Relaxed structures from a DFT study of an adlayer of WCp on W(110)

They can include metastable forms and reference structures, such as a clean host or a free molecule. Learned potentials proposed many of the starting structures, and made any amorphous part.

A slab (C5H5W65), relaxed in rev-vdW-DF2 with the first 32 atoms held:
75
Lattice="10.9878 0 0 -3.6626 10.3594 0 0 0 27.5" pbc="T T F"
W 0 0 6
W 2.747 0 6
W 5.494 0 6
W 8.241 0 6
W -0.916 2.59 6
W 1.831 2.59 6
W 4.578 2.59 6
W 7.325 2.59 6
W -1.831 5.18 6
W 0.916 5.18 6
W 3.663 5.18 6
W 6.41 5.18 6
W -2.747 7.769 6
W 0 7.769 6
W 2.747 7.769 6
W 5.494 7.769 6
W 0.916 1.295 8.243
W 3.663 1.295 8.243
W 6.41 1.295 8.243
W 9.156 1.295 8.243
W 0 3.885 8.243
W 2.747 3.885 8.243
W 5.494 3.885 8.243
W 8.241 3.885 8.243
W -0.916 6.475 8.243
W 1.831 6.475 8.243
W 4.578 6.475 8.243
W 7.325 6.475 8.243
W -1.831 9.064 8.243
W 0.916 9.064 8.243
W 3.663 9.064 8.243
W 6.41 9.064 8.243
W 5.481 0.009 10.495
W 8.23 0.004 10.492
W 1.831 2.591 10.477
W 4.582 2.594 10.489
W 7.325 2.59 10.489
W 10.068 2.586 10.49
W -1.818 5.17 10.496
W 0.919 5.185 10.489
W 3.678 5.201 10.46
W 6.42 5.176 10.492
W -2.74 7.761 10.492
W 0 7.77 10.489
W 2.74 7.779 10.492
W 5.494 7.77 10.493
W 7.311 10.339 10.462
W -0.918 10.354 10.49
W 0.869 1.229 12.642
W 2.79 3.945 12.644
W 4.581 6.478 12.637
W 6.407 9.061 12.637
W 6.392 1.295 12.665
W 9.12 1.301 12.662
W 5.529 3.88 12.66
W 8.258 3.886 12.665
W -0.91 6.459 12.665
W 1.815 6.506 12.659
W 7.329 6.472 12.661
W -1.813 9.032 12.662
W 0.911 9.082 12.665
W 3.658 9.068 12.661
W 3.624 1.322 12.763
W 0.037 3.858 12.766
W 1.816 2.598 14.545
C 2.368 3.738 16.55
H 0.174 4.239 16.545
H 2.844 4.713 16.494
C 0.772 2.076 16.65
H 4.116 2.328 16.608
C 3.04 2.479 16.621
C 0.959 3.488 16.568
H 2.246 0.389 16.709
C 2.054 1.459 16.684
H -0.184 1.558 16.658

A slab (C5H5W65), relaxed in rev-vdW-DF2 with the first 32 atoms held:
75
Lattice="10.9878 0 0 -3.6626 10.3594 0 0 0 27.5" pbc="T T F"
W 0 0 6
W 2.747 0 6
W 5.494 0 6
W 8.241 0 6
W -0.916 2.59 6
W 1.831 2.59 6
W 4.578 2.59 6
W 7.325 2.59 6
W -1.831 5.18 6
W 0.916 5.18 6
W 3.663 5.18 6
W 6.41 5.18 6
W -2.747 7.769 6
W 0 7.769 6
W 2.747 7.769 6
W 5.494 7.769 6
W 0.916 1.295 8.243
W 3.663 1.295 8.243
W 6.41 1.295 8.243
W 9.156 1.295 8.243
W 0 3.885 8.243
W 2.747 3.885 8.243
W 5.494 3.885 8.243
W 8.241 3.885 8.243
W -0.916 6.475 8.243
W 1.831 6.475 8.243
W 4.578 6.475 8.243
W 7.325 6.475 8.243
W -1.831 9.064 8.243
W 0.916 9.064 8.243
W 3.663 9.064 8.243
W 6.41 9.064 8.243
W 5.48 0.009 10.495
W 8.23 0.004 10.492
W 1.831 2.591 10.477
W 4.582 2.594 10.489
W 7.325 2.59 10.489
W 10.068 2.585 10.49
W -1.818 5.17 10.496
W 0.919 5.185 10.489
W 3.678 5.2 10.46
W 6.42 5.176 10.492
W -2.74 7.761 10.492
W 0 7.77 10.489
W 2.74 7.778 10.492
W 5.494 7.769 10.493
W 7.311 10.339 10.461
W -0.918 10.354 10.49
W 0.869 1.228 12.641
W 2.789 3.944 12.644
W 4.581 6.478 12.637
W 6.407 9.061 12.637
W 6.391 1.294 12.665
W 9.119 1.301 12.662
W 5.529 3.88 12.659
W 8.257 3.886 12.665
W -0.91 6.458 12.665
W 1.815 6.506 12.658
W 7.329 6.472 12.661
W -1.813 9.031 12.663
W 0.911 9.081 12.665
W 3.658 9.068 12.661
W 3.623 1.32 12.762
W 0.036 3.857 12.767
W 1.807 2.596 14.545
H -0.118 3.904 16.531
C 2.13 3.886 16.546
H 2.385 4.94 16.474
C 0.932 1.916 16.643
C 3.057 2.807 16.627
H 4.141 2.895 16.605
C 0.81 3.339 16.557
H 2.745 0.594 16.726
H 0.112 1.204 16.668
C 2.322 1.594 16.686

A slab (C5H5W65), relaxed in rev-vdW-DF2 with the first 32 atoms held:
75
Lattice="10.9878 0 0 -3.6626 10.3594 0 0 0 27.5" pbc="T T F"
W 0 0 6
W 2.747 0 6
W 5.494 0 6
W 8.241 0 6
W -0.916 2.59 6
W 1.831 2.59 6
W 4.578 2.59 6
W 7.325 2.59 6
W -1.831 5.18 6
W 0.916 5.18 6
W 3.663 5.18 6
W 6.41 5.18 6
W -2.747 7.769 6
W 0 7.769 6
W 2.747 7.769 6
W 5.494 7.769 6
W 0.916 1.295 8.243
W 3.663 1.295 8.243
W 6.41 1.295 8.243
W 9.156 1.295 8.243
W 0 3.885 8.243
W 2.747 3.885 8.243
W 5.494 3.885 8.243
W 8.241 3.885 8.243
W -0.916 6.475 8.243
W 1.831 6.475 8.243
W 4.578 6.475 8.243
W 7.325 6.475 8.243
W -1.831 9.064 8.243
W 0.916 9.064 8.243
W 3.663 9.064 8.243
W 6.41 9.064 8.243
W 2.733 0.009 10.496
W 5.483 0.004 10.492
W -0.915 2.591 10.477
W 1.835 2.594 10.489
W 4.578 2.59 10.489
W 7.321 2.585 10.491
W -1.829 5.185 10.489
W 0.93 5.201 10.46
W 3.673 5.176 10.492
W 6.423 5.17 10.496
W -2.748 7.77 10.489
W -0.007 7.779 10.492
W 2.747 7.769 10.493
W 5.501 7.761 10.492
W 4.563 10.338 10.462
W 7.322 10.354 10.491
W 9.108 1.227 12.642
W 0.041 3.943 12.643
W 1.834 6.479 12.636
W 3.66 9.061 12.637
W 3.643 1.295 12.665
W 6.372 1.302 12.663
W 2.781 3.88 12.658
W 5.51 3.886 12.665
W -0.932 6.506 12.657
W 4.583 6.472 12.661
W 7.331 6.458 12.665
W 6.428 9.032 12.664
W -1.836 9.081 12.665
W 0.911 9.068 12.661
W 0.875 1.32 12.764
W 8.276 3.856 12.765
W 10.053 2.59 14.547
H -0.911 5.084 16.437
H 1.304 3.552 16.508
C -0.889 4.002 16.533
C 8.963 3.147 16.595
C 0.28 3.193 16.571
H 7.923 3.463 16.586
H 8.815 0.907 16.741
H 0.539 0.97 16.703
C -0.123 1.831 16.656
C 9.434 1.798 16.673

A slab (C5H5W65), relaxed in rev-vdW-DF2 with the first 32 atoms held:
75
Lattice="10.9878 0 0 -3.6626 10.3594 0 0 0 27.5" pbc="T T F"
W 0 0 6
W 2.747 0 6
W 5.494 0 6
W 8.241 0 6
W -0.916 2.59 6
W 1.831 2.59 6
W 4.578 2.59 6
W 7.325 2.59 6
W -1.831 5.18 6
W 0.916 5.18 6
W 3.663 5.18 6
W 6.41 5.18 6
W -2.747 7.769 6
W 0 7.769 6
W 2.747 7.769 6
W 5.494 7.769 6
W 0.916 1.295 8.243
W 3.663 1.295 8.243
W 6.41 1.295 8.243
W 9.156 1.295 8.243
W 0 3.885 8.243
W 2.747 3.885 8.243
W 5.494 3.885 8.243
W 8.241 3.885 8.243
W -0.916 6.475 8.243
W 1.831 6.475 8.243
W 4.578 6.475 8.243
W 7.325 6.475 8.243
W -1.831 9.064 8.243
W 0.916 9.064 8.243
W 3.663 9.064 8.243
W 6.41 9.064 8.243
W 5.497 0.005 10.489
W 8.256 0.021 10.46
W -0.916 2.59 10.493
W 1.838 2.581 10.492
W 4.578 2.59 10.489
W 7.318 2.599 10.492
W 0.901 5.159 10.462
W 3.66 5.175 10.491
W 6.396 5.189 10.496
W 9.146 5.183 10.492
W -2.747 7.769 10.489
W -0.004 7.765 10.49
W 2.747 7.771 10.477
W 5.498 7.774 10.489
W -0.902 10.35 10.496
W -3.652 10.356 10.492
W 9.159 1.299 12.636
W -0.002 3.881 12.637
W 1.783 6.406 12.642
W 3.704 9.122 12.644
W 0.92 1.292 12.661
W 3.668 1.278 12.665
W 6.394 1.326 12.657
W 2.766 3.852 12.664
W 5.489 3.902 12.665
W 8.237 3.888 12.661
W -0.953 6.482 12.664
W 7.307 6.474 12.665
W -1.815 9.066 12.665
W 6.444 9.06 12.658
W 4.538 6.499 12.762
W 0.952 9.036 12.767
W 2.725 7.771 14.547
H 3.251 10.206 16.398
H 5.11 8.257 16.522
C 3.052 9.143 16.506
C 4.034 8.115 16.58
C 1.763 8.533 16.57
H 0.808 9.051 16.559
H 3.838 5.891 16.74
C 3.364 6.868 16.688
C 1.958 7.119 16.683
H 1.175 6.369 16.754

A slab (C5H5W65), relaxed in rev-vdW-DF2 with the first 32 atoms held:
75
Lattice="10.9878 0 0 -3.6626 10.3594 0 0 0 27.5" pbc="T T F"
W 0 0 6
W 2.747 0 6
W 5.494 0 6
W 8.241 0 6
W -0.916 2.59 6
W 1.831 2.59 6
W 4.578 2.59 6
W 7.325 2.59 6
W -1.831 5.18 6
W 0.916 5.18 6
W 3.663 5.18 6
W 6.41 5.18 6
W -2.747 7.769 6
W 0 7.769 6
W 2.747 7.769 6
W 5.494 7.769 6
W 0.916 1.295 8.243
W 3.663 1.295 8.243
W 6.41 1.295 8.243
W 9.156 1.295 8.243
W 0 3.885 8.243
W 2.747 3.885 8.243
W 5.494 3.885 8.243
W 8.241 3.885 8.243
W -0.916 6.475 8.243
W 1.831 6.475 8.243
W 4.578 6.475 8.243
W 7.325 6.475 8.243
W -1.831 9.064 8.243
W 0.916 9.064 8.243
W 3.663 9.064 8.243
W 6.41 9.064 8.243
W 2.737 0.004 10.492
W 10.974 0.009 10.496
W -0.912 2.594 10.489
W 1.832 2.59 10.489
W 4.574 2.586 10.49
W 7.325 2.591 10.477
W -1.816 5.201 10.46
W 0.926 5.176 10.492
W 3.676 5.17 10.496
W 6.413 5.185 10.489
W 0 7.769 10.493
W 2.754 7.761 10.492
W 5.494 7.77 10.489
W 8.234 7.779 10.492
W 1.817 10.339 10.462
W 4.576 10.354 10.49
W 6.362 1.227 12.642
W 8.283 3.944 12.644
W -0.913 6.478 12.636
W 0.913 9.061 12.637
W 0.897 1.295 12.665
W 3.625 1.302 12.663
W 0.035 3.88 12.658
W 2.764 3.886 12.665
W 1.836 6.472 12.661
W 4.584 6.458 12.665
W 7.309 6.506 12.658
W 3.681 9.031 12.663
W -1.835 9.068 12.661
W 6.405 9.081 12.665
W 9.117 1.32 12.762
W 5.531 3.857 12.767
W 7.306 2.594 14.546
H 8.033 4.924 16.43
C 7.729 3.885 16.52
C 8.606 2.764 16.599
H 9.691 2.799 16.556
C 6.385 3.402 16.567
H 5.485 4.01 16.552
H 8.189 0.57 16.735
H 5.589 1.304 16.72
C 7.814 1.589 16.692
C 6.441 1.976 16.672

A slab (C10H10W66), relaxed in rev-vdW-DF2 with the first 32 atoms held:
86
Lattice="10.9878 0 0 -3.6626 10.3594 0 0 0 27.5" pbc="T T F"
W 0 0 6
W 2.747 0 6
W 5.494 0 6
W 8.241 0 6
W -0.916 2.59 6
W 1.831 2.59 6
W 4.578 2.59 6
W 7.325 2.59 6
W -1.831 5.18 6
W 0.916 5.18 6
W 3.663 5.18 6
W 6.41 5.18 6
W -2.747 7.769 6
W 0 7.769 6
W 2.747 7.769 6
W 5.494 7.769 6
W 0.916 1.295 8.243
W 3.663 1.295 8.243
W 6.41 1.295 8.243
W 9.156 1.295 8.243
W 0 3.885 8.243
W 2.747 3.885 8.243
W 5.494 3.885 8.243
W 8.241 3.885 8.243
W -0.916 6.475 8.243
W 1.831 6.475 8.243
W 4.578 6.475 8.243
W 7.325 6.475 8.243
W -1.831 9.064 8.243
W 0.916 9.064 8.243
W 3.663 9.064 8.243
W 6.41 9.064 8.243
W 2.74 0.013 10.486
W 5.49 0.001 10.49
W -0.911 2.593 10.483
W 1.84 2.62 10.471
W 4.582 2.586 10.493
W 7.329 2.588 10.489
W 0.917 5.197 10.464
W 3.665 5.177 10.496
W 6.412 5.166 10.48
W 9.151 5.191 10.505
W 5.492 7.732 10.464
W -0.018 7.787 10.494
W 2.738 7.771 10.488
W 8.235 7.772 10.509
W 4.575 10.337 10.47
W -3.651 10.353 10.488
W 2.767 3.893 12.648
W 5.507 3.887 12.646
W 1.821 6.477 12.641
W 4.582 6.475 12.637
W 0.911 9.08 12.648
W 0.968 1.327 12.683
W 3.673 1.29 12.659
W 6.387 1.306 12.669
W 9.092 1.253 12.698
W 8.25 3.825 12.718
W 0.025 3.885 12.697
W -0.868 6.488 12.653
W 3.632 9.06 12.652
W 6.344 9.07 12.679
W 7.308 6.461 12.779
W -1.843 9.083 12.832
C -1.992 7.319 14.519
W 7.311 10.34 14.612
W 10.101 2.48 14.7
H -1.061 6.7 14.75
C 7.711 6.702 14.985
H 7.648 5.631 15.221
C -1.934 8.709 15.16
H -0.964 9.07 15.515
C 7.088 7.629 15.874
C -3.095 8.766 16.084
H 1.126 4.263 16.244
H -1.453 5.069 16.33
H 6.165 7.417 16.417
C 0.266 3.636 16.459
C -1.095 4.058 16.503
C 0.302 2.241 16.77
C 9.081 2.928 16.808
H 1.208 1.647 16.88
H 7.998 2.918 16.894
C 9.944 1.801 16.987
H -3.111 9.338 17.021
H 9.625 0.807 17.296

A slab (C10H10W66), relaxed in rev-vdW-DF2 with the first 32 atoms held:
86
Lattice="10.9878 0 0 -3.6626 10.3594 0 0 0 27.5" pbc="T T F"
W 0 0 6
W 2.747 0 6
W 5.494 0 6
W 8.241 0 6
W -0.916 2.59 6
W 1.831 2.59 6
W 4.578 2.59 6
W 7.325 2.59 6
W -1.831 5.18 6
W 0.916 5.18 6
W 3.663 5.18 6
W 6.41 5.18 6
W -2.747 7.769 6
W 0 7.769 6
W 2.747 7.769 6
W 5.494 7.769 6
W 0.916 1.295 8.243
W 3.663 1.295 8.243
W 6.41 1.295 8.243
W 9.156 1.295 8.243
W 0 3.885 8.243
W 2.747 3.885 8.243
W 5.494 3.885 8.243
W 8.241 3.885 8.243
W -0.916 6.475 8.243
W 1.831 6.475 8.243
W 4.578 6.475 8.243
W 7.325 6.475 8.243
W -1.831 9.064 8.243
W 0.916 9.064 8.243
W 3.663 9.064 8.243
W 6.41 9.064 8.243
W 2.735 0.007 10.488
W 5.489 0.002 10.494
W 10.979 0.005 10.493
W 1.82 2.596 10.498
W 4.576 2.592 10.488
W 7.321 2.561 10.473
W 10.07 2.591 10.49
W 0.918 5.207 10.476
W 3.663 5.178 10.489
W 6.422 5.172 10.497
W 9.155 5.181 10.492
W -2.738 7.764 10.494
W 0.011 7.789 10.463
W 2.751 7.768 10.493
W 5.508 7.761 10.489
W 4.568 10.341 10.463
W 4.582 6.461 12.645
W 6.418 9.042 12.628
W -1.837 9.099 12.631
W 0.904 9.069 12.645
W 3.676 9.06 12.643
W 0.885 1.332 12.748
W 3.653 1.306 12.653
W 6.386 1.283 12.656
W 9.113 1.262 12.69
W 8.194 3.815 12.712
W 2.766 3.893 12.655
W 5.473 3.87 12.652
W 0.047 3.951 12.719
W -0.869 6.513 12.687
W 1.853 6.486 12.657
W 7.357 6.442 12.768
W -0.874 2.632 14.704
W 9.115 5.138 14.698
H 6.633 7.057 14.85
H 1.514 0.676 15.097
C 7.391 6.506 15.458
C 0.771 1.251 15.672
H -1.982 8.044 15.77
H 6.34 4.563 15.867
H 6.404 10.153 15.929
H 1.842 3.192 16.023
C -2.405 7.074 16.02
C 7.179 5.225 16.069
C 10.507 0.76 16.158
C 0.975 2.562 16.206
C -1.858 6.118 16.913
C 9.926 1.785 16.953
C -0.158 2.891 17
C 8.256 4.987 16.961
H 8.952 1.73 17.435
H -0.927 6.232 17.465
H -0.289 3.809 17.561
H 8.377 4.107 17.584

A slab (C10H10W66), relaxed in rev-vdW-DF2 with the first 32 atoms held:
86
Lattice="10.9878 0 0 -3.6626 10.3594 0 0 0 27.5" pbc="T T F"
W 0 0 6
W 2.747 0 6
W 5.494 0 6
W 8.241 0 6
W -0.916 2.59 6
W 1.831 2.59 6
W 4.578 2.59 6
W 7.325 2.59 6
W -1.831 5.18 6
W 0.916 5.18 6
W 3.663 5.18 6
W 6.41 5.18 6
W -2.747 7.769 6
W 0 7.769 6
W 2.747 7.769 6
W 5.494 7.769 6
W 0.916 1.295 8.243
W 3.663 1.295 8.243
W 6.41 1.295 8.243
W 9.156 1.295 8.243
W 0 3.885 8.243
W 2.747 3.885 8.243
W 5.494 3.885 8.243
W 8.241 3.885 8.243
W -0.916 6.475 8.243
W 1.831 6.475 8.243
W 4.578 6.475 8.243
W 7.325 6.475 8.243
W -1.831 9.064 8.243
W 0.916 9.064 8.243
W 3.663 9.064 8.243
W 6.41 9.064 8.243
W 2.742 0.002 10.493
W 5.491 0.002 10.496
W 1.828 2.592 10.489
W 4.565 2.588 10.48
W 7.29 2.576 10.464
W 10.052 2.579 10.47
W 0.917 5.185 10.483
W 3.676 5.178 10.505
W 6.414 5.175 10.509
W 9.147 5.188 10.488
W -2.732 7.767 10.487
W 0.026 7.787 10.471
W 2.763 7.776 10.464
W 5.517 7.758 10.494
W -3.66 10.356 10.49
W 4.583 10.351 10.488
W 3.66 1.308 12.646
W 6.409 1.299 12.637
W 0.916 9.086 12.649
W 3.668 9.056 12.642
W 6.426 9.065 12.648
W 0.934 1.276 12.669
W 9.162 1.264 12.652
W -0.018 3.81 12.698
W 8.267 3.825 12.678
W 2.689 3.873 12.717
W -0.903 6.534 12.684
W 1.825 6.498 12.697
W 4.576 6.525 12.653
W -1.84 9.073 12.659
W 5.486 3.864 12.779
W 7.348 6.469 12.833
C 5.733 5.744 14.52
W 9.143 5.16 14.612
W 0.803 5.169 14.698
H 4.841 6.419 14.748
C 5.573 4.328 14.985
H 4.582 3.918 15.222
C 7.025 6.258 15.162
H 7.043 7.291 15.521
C 6.655 4.042 15.871
C 7.464 5.176 16.082
H 3.43 5.58 16.323
H 1.692 7.649 16.325
H 6.759 3.101 16.412
C 2.361 5.514 16.503
C 1.447 6.607 16.506
H 2.043 3.313 16.815
C 1.633 4.319 16.768
C 0.147 6.091 16.808
C 0.263 4.672 16.974
H 8.008 5.346 17.02
H -0.746 6.694 16.96
H -0.531 3.984 17.255

A slab (C10H10W66), relaxed in rev-vdW-DF2 with the first 32 atoms held:
86
Lattice="10.9878 0 0 -3.6626 10.3594 0 0 0 27.5" pbc="T T F"
W 0 0 6
W 2.747 0 6
W 5.494 0 6
W 8.241 0 6
W -0.916 2.59 6
W 1.831 2.59 6
W 4.578 2.59 6
W 7.325 2.59 6
W -1.831 5.18 6
W 0.916 5.18 6
W 3.663 5.18 6
W 6.41 5.18 6
W -2.747 7.769 6
W 0 7.769 6
W 2.747 7.769 6
W 5.494 7.769 6
W 0.916 1.295 8.243
W 3.663 1.295 8.243
W 6.41 1.295 8.243
W 9.156 1.295 8.243
W 0 3.885 8.243
W 2.747 3.885 8.243
W 5.494 3.885 8.243
W 8.241 3.885 8.243
W -0.916 6.475 8.243
W 1.831 6.475 8.243
W 4.578 6.475 8.243
W 7.325 6.475 8.243
W -1.831 9.064 8.243
W 0.916 9.064 8.243
W 3.663 9.064 8.243
W 6.41 9.064 8.243
W 5.505 0.007 10.486
W 8.254 0.013 10.465
W 1.837 2.57 10.475
W 4.57 2.601 10.486
W 7.316 2.597 10.498
W 10.07 2.587 10.5
W 0.912 5.144 10.461
W 3.658 5.185 10.488
W 6.402 5.185 10.496
W 9.154 5.176 10.493
W -0.001 7.758 10.482
W 2.742 7.779 10.482
W 5.492 7.798 10.481
W 8.232 7.77 10.485
W -3.648 10.348 10.501
W -0.901 10.346 10.495
W 0.933 1.291 12.646
W 6.441 1.333 12.626
W 9.161 1.288 12.647
W -0.938 6.427 12.624
W 3.67 1.279 12.68
W -0.019 3.865 12.656
W 2.716 3.87 12.702
W 5.464 3.935 12.731
W 8.221 3.886 12.669
W 1.768 6.433 12.689
W 4.63 6.526 12.707
W 7.337 6.47 12.656
W -1.803 9.055 12.712
W 3.678 9.073 12.711
W 6.43 9.067 12.659
W 0.901 9.07 12.752
H 3.601 0.951 14.742
W 3.605 5.311 14.7
W 2.572 7.737 14.684
C -0.301 9.09 14.675
C 0.525 10.327 14.656
H -1.424 9.261 14.812
C 0.388 8.158 15.61
C 1.614 10.125 15.622
H 6.014 0.523 15.887
H -0.087 7.253 15.99
H 5.402 3.292 16.148
H 6.179 5.875 16.285
C 1.413 8.898 16.298
C 4.766 4.135 16.405
C 5.18 5.497 16.482
H 2.756 3.179 16.736
C 3.372 4.074 16.718
C 4.043 6.282 16.85
C 2.926 5.401 17.006
H 4.062 7.354 17.06
H 1.894 8.615 17.237
H 1.921 5.683 17.31

A slab (C15H15W67), relaxed in rev-vdW-DF2 with the first 32 atoms held:
97
Lattice="10.9878 0 0 -3.6626 10.3594 0 0 0 27.5" pbc="T T F"
W 0 0 6
W 2.747 0 6
W 5.494 0 6
W 8.241 0 6
W -0.916 2.59 6
W 1.831 2.59 6
W 4.578 2.59 6
W 7.325 2.59 6
W -1.831 5.18 6
W 0.916 5.18 6
W 3.663 5.18 6
W 6.41 5.18 6
W -2.747 7.769 6
W 0 7.769 6
W 2.747 7.769 6
W 5.494 7.769 6
W 0.916 1.295 8.243
W 3.663 1.295 8.243
W 6.41 1.295 8.243
W 9.156 1.295 8.243
W 0 3.885 8.243
W 2.747 3.885 8.243
W 5.494 3.885 8.243
W 8.241 3.885 8.243
W -0.916 6.475 8.243
W 1.831 6.475 8.243
W 4.578 6.475 8.243
W 7.325 6.475 8.243
W -1.831 9.064 8.243
W 0.916 9.064 8.243
W 3.663 9.064 8.243
W 6.41 9.064 8.243
W 2.737 0.009 10.493
W 5.483 0.004 10.493
W 1.83 2.593 10.488
W 4.572 2.587 10.486
W 7.302 2.567 10.477
W 10.055 2.575 10.475
W 0.92 5.207 10.474
W 3.672 5.179 10.507
W 6.421 5.167 10.517
W 9.147 5.188 10.491
W -2.728 7.764 10.484
W 0.02 7.784 10.48
W 2.76 7.775 10.473
W 5.516 7.755 10.487
W 4.57 10.345 10.47
W 7.319 10.351 10.487
W 3.642 1.316 12.649
W 6.396 1.289 12.64
W 4.564 6.521 12.645
W 6.434 9.046 12.624
W -1.843 9.076 12.645
W 0.908 9.079 12.633
W 3.671 9.065 12.62
W 0.901 1.297 12.732
W 9.15 1.272 12.704
W 8.275 3.817 12.718
W 0.042 3.879 12.66
W 2.728 3.879 12.695
W -0.913 6.498 12.702
W 1.822 6.486 12.718
W 5.51 3.872 12.773
W 7.342 6.47 12.822
C 5.688 5.755 14.503
W 9.078 5.113 14.699
H 4.804 6.457 14.711
W -0.689 2.62 14.777
W 0.736 5.162 14.83
C 5.493 4.378 15.045
H 4.506 3.904 15.119
C 6.983 6.266 15.144
H 2.478 7.699 15.396
H 0.788 0.061 15.54
H 7.007 7.311 15.47
H 5.409 10.196 15.451
C 9.636 0.627 15.939
C 1.9 6.956 15.938
C 0.072 0.746 15.99
C 6.492 4.125 15.998
H -0.127 7.897 16.024
C 7.376 5.224 16.137
C 0.526 7.07 16.292
H 3.407 5.351 16.383
C 2.387 5.72 16.462
H 6.513 3.233 16.621
C 9.086 1.707 16.683
C 0.389 1.899 16.765
H 8.027 1.893 16.822
H 1.396 2.237 16.982
C 0.161 5.909 17.034
C 1.315 5.074 17.139
H 7.854 5.458 17.096
C -0.835 2.494 17.194
H -0.802 5.728 17.505
H 1.378 4.144 17.692
H -0.938 3.384 17.808

A slab (C15H15W67), relaxed in rev-vdW-DF2 with the first 32 atoms held:
97
Lattice="10.9878 0 0 -3.6626 10.3594 0 0 0 27.5" pbc="T T F"
W 0 0 6
W 2.747 0 6
W 5.494 0 6
W 8.241 0 6
W -0.916 2.59 6
W 1.831 2.59 6
W 4.578 2.59 6
W 7.325 2.59 6
W -1.831 5.18 6
W 0.916 5.18 6
W 3.663 5.18 6
W 6.41 5.18 6
W -2.747 7.769 6
W 0 7.769 6
W 2.747 7.769 6
W 5.494 7.769 6
W 0.916 1.295 8.243
W 3.663 1.295 8.243
W 6.41 1.295 8.243
W 9.156 1.295 8.243
W 0 3.885 8.243
W 2.747 3.885 8.243
W 5.494 3.885 8.243
W 8.241 3.885 8.243
W -0.916 6.475 8.243
W 1.831 6.475 8.243
W 4.578 6.475 8.243
W 7.325 6.475 8.243
W -1.831 9.064 8.243
W 0.916 9.064 8.243
W 3.663 9.064 8.243
W 6.41 9.064 8.243
W 0.009 0.013 10.47
W 8.249 0.004 10.489
W 1.821 2.576 10.469
W 4.558 2.576 10.479
W 7.307 2.603 10.496
W 10.055 2.603 10.483
W 0.916 5.169 10.489
W 3.659 5.156 10.482
W 6.415 5.176 10.496
W 9.137 5.194 10.493
W -2.741 7.797 10.476
W 0.01 7.763 10.493
W 2.753 7.764 10.499
W 5.513 7.782 10.483
W -0.904 10.352 10.495
W 1.841 10.352 10.492
W 0.908 1.301 12.614
W 3.67 1.279 12.645
W 6.402 1.267 12.642
W 9.133 1.304 12.613
W -0.013 3.904 12.611
W -0.891 6.49 12.637
W -1.818 9.067 12.647
W 2.751 3.865 12.708
W 5.455 3.856 12.739
W 1.841 6.46 12.736
W 4.573 6.473 12.666
W 7.336 6.535 12.731
W 0.939 9.047 12.671
W 3.679 9.06 12.736
W 6.424 9.075 12.71
W 8.205 3.903 12.768
H 8.972 3.271 14.65
W 6.416 5.211 14.787
W 3.647 5.341 14.805
W 5.267 7.743 14.802
H 10.24 0.165 15.326
C 8.27 3.894 15.292
H 2.134 2.687 15.438
H 0.638 4.942 15.437
H -1.601 5.835 15.505
H 3.886 10.328 15.611
H 6.72 2.378 15.886
C 2.391 3.627 15.92
C 1.591 4.807 15.94
C 8.596 5.174 15.853
C 6.041 9.749 15.868
C 4.625 9.649 16.03
C 7.183 3.346 16.059
H 7.707 8.467 16.619
C 6.64 8.675 16.583
C 3.557 3.88 16.699
C 2.26 5.783 16.725
H 4.343 3.157 16.89
C 7.681 5.437 16.894
H 1.893 6.788 16.911
C 4.358 8.522 16.861
C 6.813 4.31 17.029
C 3.47 5.21 17.204
C 5.603 7.927 17.203
H 3.379 8.202 17.197
H 7.675 6.326 17.514
H 6.031 4.205 17.775
H 4.191 5.699 17.849
H 5.735 7.06 17.84

A slab (C15H15W67), relaxed in rev-vdW-DF2 with the first 32 atoms held:
97
Lattice="10.9878 0 0 -3.6626 10.3594 0 0 0 27.5" pbc="T T F"
W 0 0 6
W 2.747 0 6
W 5.494 0 6
W 8.241 0 6
W -0.916 2.59 6
W 1.831 2.59 6
W 4.578 2.59 6
W 7.325 2.59 6
W -1.831 5.18 6
W 0.916 5.18 6
W 3.663 5.18 6
W 6.41 5.18 6
W -2.747 7.769 6
W 0 7.769 6
W 2.747 7.769 6
W 5.494 7.769 6
W 0.916 1.295 8.243
W 3.663 1.295 8.243
W 6.41 1.295 8.243
W 9.156 1.295 8.243
W 0 3.885 8.243
W 2.747 3.885 8.243
W 5.494 3.885 8.243
W 8.241 3.885 8.243
W -0.916 6.475 8.243
W 1.831 6.475 8.243
W 4.578 6.475 8.243
W 7.325 6.475 8.243
W -1.831 9.064 8.243
W 0.916 9.064 8.243
W 3.663 9.064 8.243
W 6.41 9.064 8.243
W 0 0.005 10.48
W 5.48 0.003 10.498
W 8.238 0.005 10.478
W 1.832 2.585 10.5
W 4.547 2.568 10.493
W 7.303 2.575 10.463
W 10.068 2.594 10.493
W -1.827 5.186 10.495
W 0.928 5.164 10.52
W 3.663 5.171 10.513
W 6.413 5.197 10.462
W -2.721 7.779 10.483
W 0.014 7.761 10.455
W 2.752 7.76 10.494
W 5.514 7.773 10.47
W -0.918 10.337 10.486
W 0.891 1.311 12.642
W 9.153 1.278 12.646
W 5.555 3.901 12.624
W -1.862 9.066 12.632
W 3.719 9.065 12.595
W 6.41 9.084 12.639
W 3.595 1.272 12.701
W 8.249 3.825 12.7
W -0.028 3.891 12.726
W -0.901 6.505 12.713
W 1.843 6.493 12.655
W 7.36 6.519 12.706
W 0.927 9.065 12.704
W 6.408 1.288 12.751
W 4.64 6.481 12.773
W 2.761 3.89 12.871
C 3.058 5.747 14.488
C 4.685 0.065 14.552
H 1.14 9.201 14.634
W 6.286 5.156 14.743
W 8.947 5.207 14.734
H 6.945 0.457 14.753
W 4.713 2.697 14.752
H 2.125 6.329 14.783
C 5.913 0.802 15.034
C 4.3 6.478 15.038
H 4.257 7.572 15.12
C 3.081 4.359 15.157
H 2.595 0.402 15.386
C 3.65 0.666 15.435
H 2.129 4.05 15.607
H 0.14 3.319 15.847
H 8.604 2.468 16.102
C 4.254 4.397 16.124
C -0.685 3.918 16.227
C 4.828 5.756 16.192
C 5.666 1.405 16.343
C 8.963 3.46 16.363
C 4.263 1.308 16.561
C -0.625 5.274 16.673
H 0.258 5.908 16.678
C 8.172 4.546 16.862
H 6.417 1.746 17.052
H 4.15 3.895 17.092
C -1.938 5.666 17.059
H 5.028 6.253 17.146
H 7.128 4.486 17.183
H 3.723 1.662 17.439
H -2.233 6.648 17.421
